Relaxed structures from a DFT study of these cases:
- the reaction Cr* + HCOOH(g) → Cr(HCOO)* + H* (on O) at a top Cr atom (originally bonded to 5 O) on bare Cr2O3(01-12)
- a top Cr atom (originally bonded to 5 O) carrying 1 HCOO (the surface has 1 H on its O atoms) on bare Cr2O3(01-12)

They can include metastable forms and reference structures, such as a clean host or a free molecule. Learned potentials proposed many of the starting structures, and made any amorphous part.

A slab (CCr60H2O92), relaxed in r2SCAN+rVV10 with the first 40 atoms held:
155
Lattice="11.2224 0 0 0.7753 11.764 0 0 0 30" pbc="T T F"
O 6.699 0.381 6.001
O 8.781 2.297 6
O 2.366 2.734 6.001
O 4.447 4.649 6.001
O 9.254 5.087 6.001
O 11.336 7.002 6
O 4.92 7.439 6.001
O 7.002 9.354 6
O 11.809 9.793 6
O 2.668 11.708 6
Cr 8.528 0.431 6.454
Cr 0.94 1.505 6.454
Cr 4.194 2.784 6.455
Cr 7.828 3.858 6.454
Cr 11.083 5.137 6.454
Cr 3.494 6.21 6.454
Cr 6.749 7.489 6.454
Cr 10.383 8.564 6.454
Cr 2.415 9.842 6.454
Cr 6.048 10.916 6.454
O 10.481 0.625 7.013
O 4.371 0.895 7.015
O 6.147 2.977 7.014
O 11.26 3.249 7.014
O 1.813 5.33 7.013
O 6.926 5.601 7.015
O 8.702 7.683 7.013
O 2.592 7.954 7.014
O 4.368 10.035 7.013
O 9.481 10.307 7.014
Cr 6.224 1.165 7.738
Cr 9.699 2.325 7.737
Cr 1.89 3.519 7.738
Cr 5.364 4.678 7.737
Cr 8.779 5.871 7.738
Cr 1.031 7.031 7.737
Cr 4.445 8.223 7.737
Cr 7.92 9.383 7.737
Cr 11.334 10.577 7.737
Cr 3.585 11.736 7.737
O 8.144 1.103 8.206
O 1.711 1.55 8.206
O 3.81 3.457 8.207
O 8.6 3.903 8.207
O 10.7 5.809 8.208
O 4.265 6.255 8.206
O 6.366 8.16 8.207
O 11.155 8.608 8.205
O 2.032 10.513 8.205
O 6.821 10.96 8.206
O 5.559 1.512 9.572
O 10.352 1.957 9.572
O 1.224 3.869 9.574
O 6.019 4.31 9.575
O 8.117 6.219 9.576
O 1.682 6.669 9.579
O 3.787 8.57 9.578
O 8.572 9.014 9.573
O 10.665 10.924 9.569
O 4.24 11.368 9.57
Cr 8.821 0.727 10.002
Cr 1.026 1.912 10.002
Cr 4.486 3.079 10
Cr 7.92 4.267 10.005
Cr 11.379 5.438 10.009
Cr 3.581 6.619 9.999
Cr 7.044 7.784 10.006
Cr 10.469 8.971 10.003
Cr 2.709 10.135 10.001
Cr 6.136 11.321 10.002
O 1.124 0.084 10.688
O 2.9 2.17 10.688
O 8.013 2.438 10.692
O 9.791 4.522 10.694
O 3.682 4.791 10.692
O 5.458 6.868 10.695
O 10.567 7.146 10.698
O 1.121 9.227 10.694
O 6.236 9.495 10.694
O 8.011 11.577 10.691
Cr 2.998 0.341 11.374
Cr 6.429 1.521 11.377
Cr 9.889 2.693 11.379
Cr 2.09 3.882 11.378
Cr 5.558 5.042 11.377
Cr 8.984 6.235 11.387
Cr 1.206 7.404 11.402
Cr 4.665 8.58 11.395
Cr 8.111 9.747 11.385
Cr 11.532 10.934 11.377
O 4.897 0.294 11.806
O 9.688 0.741 11.808
O 0.563 2.65 11.809
O 5.352 3.088 11.808
O 7.453 5.001 11.813
O 1.025 5.45 11.819
O 3.12 7.353 11.807
O 7.905 7.796 11.814
O 10.007 9.7 11.806
O 3.581 10.151 11.8
O 2.312 0.71 13.169
O 7.103 1.144 13.175
O 9.212 3.059 13.175
O 2.772 3.499 13.174
O 4.87 5.402 13.181
O 9.667 5.866 13.185
O 0.552 7.76 13.211
O 5.311 8.21 13.215
O 7.42 10.109 13.179
O 0.982 10.563 13.168
Cr 9.023 1.083 13.645
Cr 1.211 2.28 13.645
Cr 4.678 3.416 13.631
Cr 8.13 4.64 13.64
Cr 3.763 6.999 13.587
Cr 2.897 10.504 13.619
Cr 6.325 11.684 13.638
Cr 11.594 5.822 13.672
Cr 7.222 8.147 13.661
Cr 10.663 9.32 13.654
O 6.557 3.692 14.335
O 2.993 8.681 14.293
O 4.751 10.777 14.343
O 10.874 1.361 14.363
O 4.766 1.621 14.365
O 0.444 3.985 14.376
O 2.244 6.063 14.378
O 7.316 6.324 14.382
O 9.088 8.411 14.383
O 9.862 11.037 14.363
Cr 3.078 0.739 14.927
Cr 6.722 1.799 14.932
Cr 9.981 3.1 14.929
Cr 2.385 4.167 14.924
Cr 5.698 5.349 14.898
Cr 9.295 6.532 14.945
Cr 8.187 10.147 14.937
Cr 11.813 11.234 14.92
Cr 1.375 7.826 15.047
Cr 4.858 8.971 15.033
O 8.549 1.869 15.382
O 2.132 2.307 15.382
O 4.234 4.207 15.392
O 9.024 4.659 15.384
O 11.116 6.571 15.405
O 4.68 6.959 15.446
O 6.739 8.934 15.379
O 11.563 9.384 15.376
O 2.419 11.284 15.359
O 7.234 11.716 15.381
H 3.967 6.811 16.088
O 2.344 7.917 16.839
O 4.122 9.327 16.842
C 3.079 8.822 17.331
H 2.803 9.188 18.331

A slab (CCr60H2O92), relaxed in r2SCAN+rVV10 with the first 40 atoms held:
155
Lattice="11.2224 0 0 0.7753 11.764 0 0 0 30" pbc="T T F"
O 6.699 0.381 6.001
O 8.781 2.297 6
O 2.366 2.734 6.001
O 4.447 4.649 6.001
O 9.254 5.087 6.001
O 11.336 7.002 6
O 4.92 7.439 6.001
O 7.002 9.354 6
O 11.809 9.793 6
O 2.668 11.708 6
Cr 8.528 0.431 6.454
Cr 0.94 1.505 6.454
Cr 4.194 2.784 6.455
Cr 7.828 3.858 6.454
Cr 11.083 5.137 6.454
Cr 3.494 6.21 6.454
Cr 6.749 7.489 6.454
Cr 10.383 8.564 6.454
Cr 2.415 9.842 6.454
Cr 6.048 10.916 6.454
O 10.481 0.625 7.013
O 4.371 0.895 7.015
O 6.147 2.977 7.014
O 11.26 3.249 7.014
O 1.813 5.33 7.013
O 6.926 5.601 7.015
O 8.702 7.683 7.013
O 2.592 7.954 7.014
O 4.368 10.035 7.013
O 9.481 10.307 7.014
Cr 6.224 1.165 7.738
Cr 9.699 2.325 7.737
Cr 1.89 3.519 7.738
Cr 5.364 4.678 7.737
Cr 8.779 5.871 7.738
Cr 1.031 7.031 7.737
Cr 4.445 8.223 7.737
Cr 7.92 9.383 7.737
Cr 11.334 10.577 7.737
Cr 3.585 11.736 7.737
O 8.146 1.102 8.209
O 1.71 1.551 8.211
O 3.809 3.455 8.207
O 8.6 3.901 8.205
O 10.699 5.807 8.205
O 4.265 6.254 8.206
O 6.365 8.162 8.206
O 11.156 8.609 8.205
O 2.032 10.515 8.207
O 6.82 10.961 8.207
O 5.561 1.514 9.574
O 10.357 1.959 9.577
O 1.237 3.862 9.587
O 6.017 4.308 9.57
O 8.11 6.219 9.568
O 1.683 6.664 9.57
O 3.779 8.574 9.57
O 8.574 9.016 9.57
O 10.67 10.926 9.574
O 4.238 11.372 9.579
Cr 8.826 0.727 10.005
Cr 1.034 1.915 10.01
Cr 4.487 3.08 10.004
Cr 7.915 4.266 10
Cr 11.381 5.431 10.001
Cr 3.576 6.619 10.001
Cr 7.042 7.787 10.001
Cr 10.471 8.97 10.003
Cr 2.706 10.139 10.003
Cr 6.138 11.324 10.003
O 1.127 0.087 10.699
O 2.904 2.166 10.706
O 8.018 2.438 10.692
O 9.789 4.518 10.688
O 3.679 4.79 10.697
O 5.455 6.874 10.688
O 10.565 7.141 10.687
O 1.122 9.228 10.691
O 6.237 9.499 10.69
O 8.013 11.581 10.69
Cr 3 0.34 11.386
Cr 6.43 1.528 11.379
Cr 9.887 2.693 11.381
Cr 2.108 3.877 11.41
Cr 5.553 5.045 11.375
Cr 8.98 6.231 11.373
Cr 1.21 7.403 11.39
Cr 4.649 8.585 11.374
Cr 8.117 9.751 11.376
Cr 11.536 10.933 11.381
O 4.9 0.295 11.811
O 9.695 0.741 11.82
O 0.567 2.65 11.837
O 5.35 3.09 11.806
O 7.448 4.999 11.802
O 1.02 5.441 11.8
O 3.118 7.36 11.799
O 7.912 7.799 11.805
O 10.011 9.702 11.807
O 3.572 10.15 11.813
O 2.309 0.711 13.194
O 7.116 1.149 13.176
O 9.2 3.052 13.174
O 2.741 3.509 13.245
O 4.866 5.406 13.165
O 9.644 5.852 13.167
O 0.545 7.761 13.181
O 5.332 8.217 13.169
O 7.44 10.12 13.174
O 0.999 10.557 13.176
Cr 1.208 2.311 13.637
Cr 4.666 3.444 13.645
Cr 8.092 4.633 13.636
Cr 11.565 5.808 13.626
Cr 3.779 6.996 13.621
Cr 7.248 8.149 13.64
Cr 2.899 10.474 13.639
Cr 6.349 11.691 13.634
Cr 9.036 1.084 13.661
Cr 10.68 9.31 13.65
O 2.208 6.072 14.284
O 7.311 6.336 14.347
O 4.777 10.758 14.339
O 10.897 1.369 14.409
O 4.762 1.621 14.37
O 6.535 3.702 14.355
O 0.429 3.978 14.39
O 9.099 8.417 14.365
O 3.002 8.68 14.367
O 9.892 11.038 14.379
Cr 3.146 0.65 14.902
Cr 6.72 1.823 14.926
Cr 9.951 3.126 14.929
Cr 5.648 5.449 14.915
Cr 9.26 6.532 14.916
Cr 4.939 8.857 14.934
Cr 8.208 10.154 14.93
Cr 11.831 11.201 14.934
Cr 1.353 7.745 15.048
Cr 2.352 4.346 15.061
O 8.544 1.879 15.388
O 4.217 4.237 15.363
O 8.992 4.668 15.38
O 11.074 6.543 15.351
O 4.698 7.004 15.363
O 6.775 8.928 15.379
O 11.576 9.357 15.381
O 2.458 11.277 15.403
O 7.245 11.719 15.379
O 2.155 2.284 15.499
H 1.524 2.065 16.195
O 2.005 5.03 16.871
O 1.989 7.311 16.872
C 2.049 6.176 17.402
H 2.152 6.172 18.498

A slab (CCr60H2O92), relaxed in r2SCAN+rVV10 with the first 40 atoms held:
155
Lattice="11.2224 0 0 0.7753 11.764 0 0 0 30" pbc="T T F"
O 6.699 0.381 6.001
O 8.781 2.297 6
O 2.366 2.734 6.001
O 4.447 4.649 6.001
O 9.254 5.087 6.001
O 11.336 7.002 6
O 4.92 7.439 6.001
O 7.002 9.354 6
O 11.809 9.793 6
O 2.668 11.708 6
Cr 8.528 0.431 6.454
Cr 0.94 1.505 6.454
Cr 4.194 2.784 6.455
Cr 7.828 3.858 6.454
Cr 11.083 5.137 6.454
Cr 3.494 6.21 6.454
Cr 6.749 7.489 6.454
Cr 10.383 8.564 6.454
Cr 2.415 9.842 6.454
Cr 6.048 10.916 6.454
O 10.481 0.625 7.013
O 4.371 0.895 7.015
O 6.147 2.977 7.014
O 11.26 3.249 7.014
O 1.813 5.33 7.013
O 6.926 5.601 7.015
O 8.702 7.683 7.013
O 2.592 7.954 7.014
O 4.368 10.035 7.013
O 9.481 10.307 7.014
Cr 6.224 1.165 7.738
Cr 9.699 2.325 7.737
Cr 1.89 3.519 7.738
Cr 5.364 4.678 7.737
Cr 8.779 5.871 7.738
Cr 1.031 7.031 7.737
Cr 4.445 8.223 7.737
Cr 7.92 9.383 7.737
Cr 11.334 10.577 7.737
Cr 3.585 11.736 7.737
O 8.144 1.103 8.206
O 1.711 1.55 8.206
O 3.811 3.455 8.206
O 8.6 3.903 8.207
O 10.7 5.809 8.207
O 4.267 6.255 8.204
O 6.367 8.16 8.209
O 11.154 8.608 8.205
O 2.032 10.514 8.205
O 6.82 10.959 8.208
O 5.559 1.508 9.574
O 10.353 1.959 9.571
O 1.226 3.869 9.574
O 6.022 4.306 9.568
O 8.113 6.221 9.576
O 1.683 6.668 9.575
O 3.784 8.571 9.574
O 8.568 9.018 9.583
O 10.666 10.925 9.569
O 4.242 11.368 9.57
Cr 8.822 0.729 10.002
Cr 1.028 1.915 10.004
Cr 4.488 3.077 10
Cr 7.917 4.266 10.004
Cr 11.382 5.439 10.007
Cr 3.58 6.619 10
Cr 7.038 7.785 10.005
Cr 10.47 8.97 10.003
Cr 2.71 10.135 10.001
Cr 6.136 11.32 10.005
O 1.127 0.086 10.688
O 2.902 2.168 10.69
O 8.015 2.439 10.691
O 9.791 4.525 10.69
O 3.684 4.788 10.687
O 5.459 6.868 10.691
O 10.566 7.146 10.696
O 1.121 9.228 10.692
O 6.238 9.495 10.7
O 8.013 11.574 10.695
Cr 3.002 0.341 11.376
Cr 6.429 1.522 11.379
Cr 9.893 2.698 11.376
Cr 2.096 3.883 11.382
Cr 5.559 5.039 11.371
Cr 8.987 6.228 11.384
Cr 1.215 7.403 11.401
Cr 4.657 8.575 11.395
Cr 8.107 9.752 11.389
Cr 11.536 10.936 11.374
O 4.9 0.291 11.816
O 9.692 0.745 11.804
O 0.565 2.652 11.808
O 5.358 3.085 11.804
O 7.455 5.002 11.816
O 1.027 5.449 11.814
O 3.122 7.346 11.799
O 7.904 7.797 11.828
O 10.004 9.7 11.804
O 3.583 10.153 11.801
O 2.32 0.711 13.171
O 7.102 1.143 13.175
O 9.209 3.068 13.173
O 2.777 3.502 13.178
O 4.877 5.392 13.163
O 9.666 5.859 13.176
O 0.556 7.756 13.205
O 5.328 8.222 13.196
O 7.416 10.091 13.218
O 0.99 10.562 13.163
Cr 9.028 1.108 13.632
Cr 1.222 2.287 13.648
Cr 4.693 3.424 13.641
Cr 3.783 6.972 13.621
Cr 7.231 8.126 13.622
Cr 10.682 9.309 13.639
Cr 2.909 10.51 13.621
Cr 8.114 4.639 13.652
Cr 11.603 5.819 13.664
Cr 6.315 11.685 13.655
O 2.97 8.679 14.28
O 9.872 11.049 14.324
O 10.877 1.363 14.355
O 4.774 1.615 14.379
O 6.556 3.7 14.359
O 0.443 3.985 14.37
O 2.228 6.056 14.368
O 7.33 6.348 14.396
O 9.087 8.417 14.386
O 4.753 10.765 14.375
Cr 3.08 0.739 14.932
Cr 6.728 1.822 14.926
Cr 9.992 3.106 14.925
Cr 2.394 4.181 14.932
Cr 5.644 5.431 14.91
Cr 9.322 6.517 14.934
Cr 8.283 10.203 14.914
Cr 11.83 11.235 14.917
Cr 4.748 8.881 15.03
Cr 1.382 7.818 15.064
O 8.556 1.876 15.375
O 2.134 2.308 15.383
O 4.229 4.207 15.374
O 9.035 4.664 15.385
O 11.122 6.562 15.409
O 4.681 6.974 15.369
O 11.553 9.387 15.363
O 2.421 11.283 15.362
O 7.281 11.711 15.383
O 6.734 8.93 15.475
H 6.889 8.313 16.2
O 2.175 7.948 16.882
O 4.099 9.172 16.855
C 3.107 8.608 17.399
H 3.064 8.711 18.494
